Relaxed surfaces of Ti3ON (Pm)

Miller indices refer to the conventional cell with roughly a = 5.0 Å, b = 2.9 Å, c = 5.0 Å, beta = 120.0°. A slab's termination, or an adsorbate's site, needn't be the most stable one. Unless it was free, the lattice is the bulk crystal's, which may come from another functional.

A (10-2) slab (6 N, 6 O and 18 Ti atoms), relaxed in r2SCAN with the first 10 atoms held:
30
Lattice="2.9137 0 0 0 8.7097 0 0 0 27.7466" pbc="T T F"
N 0 0.156 11.97
Ti 1.457 1.588 12.127
Ti 0 4.661 12.124
Ti 1.457 7.482 12.186
O 0 2.142 13.467
N 0 4.581 14.279
Ti 0 0.377 14.434
Ti 1.457 6.013 14.437
Ti 1.457 3.198 14.495
O 0 6.567 15.777
O 0 2.79 6.635
Ti 1.457 1.653 7.461
N 0 0.159 7.576
Ti 0 4.284 7.751
Ti 1.457 7.551 7.771
Ti 0 0.326 9.804
N 0 4.382 9.789
Ti 1.457 5.881 9.836
Ti 1.457 3.037 9.931
O 0 6.426 11.166
N 0 0.35 16.565
Ti 0 4.816 16.74
Ti 1.457 7.629 16.72
Ti 1.457 1.76 16.841
O 0 2.163 18.435
Ti 0 0.115 18.74
Ti 1.457 3.518 18.995
N 0 4.853 19.026
Ti 1.457 6.301 19.158
O 0 7.458 19.979

A (10-2) slab (6 N, 6 O and 18 Ti atoms), relaxed in r2SCAN with the first 10 atoms held:
30
Lattice="2.9137 0 0 0 8.7097 0 0 0 27.2773" pbc="T T F"
O 0 2 11.97
N 0 4.44 12.782
Ti 0 0.236 12.936
Ti 1.457 5.872 12.939
Ti 1.457 3.056 12.998
O 0 6.426 14.279
N 0 0.156 15.092
Ti 1.457 1.588 15.249
Ti 0 4.661 15.246
Ti 1.457 7.482 15.308
O 0 1.478 7.434
Ti 1.457 2.596 8.289
N 0 4.054 8.423
Ti 1.457 5.372 8.482
Ti 0 0.077 8.649
O 0 6.757 8.944
Ti 1.457 7.205 10.582
Ti 1.457 1.325 10.697
Ti 0 4.002 10.68
N 0 8.593 10.741
O 0 2.167 16.551
N 0 4.652 17.418
Ti 0 0.389 17.52
Ti 1.457 3.206 17.509
Ti 1.457 6.049 17.656
O 0 6.421 19.433
Ti 0 4.445 19.554
Ti 1.457 1.886 19.836
Ti 1.457 7.855 19.815
N 0 0.497 19.885

A (10-1) slab (4 N, 4 O and 12 Ti atoms), relaxed in r2SCAN with the first 8 atoms held:
20
Lattice="2.9137 0 0 0 4.9922 0 0 0 29.5691" pbc="T T F"
Ti 1.457 4.587 12.805
N 0 3.244 13.328
O 0 0.706 13.737
Ti 1.457 2.118 14.159
Ti 0 4.581 15.41
Ti 1.457 1.858 16.835
N 0 0.515 17.358
O 0 2.969 17.766
Ti 0 0.349 7.699
Ti 1.457 2.394 8.819
O 0 3.87 9
N 0 1.286 9.672
Ti 1.457 4.892 10.127
Ti 0 2.009 11.615
Ti 1.457 4.378 18.177
Ti 0 1.804 19.4
Ti 1.457 4.17 20.921
N 0 2.801 21.33
O 0 0.27 21.984
Ti 1.457 1.635 21.981
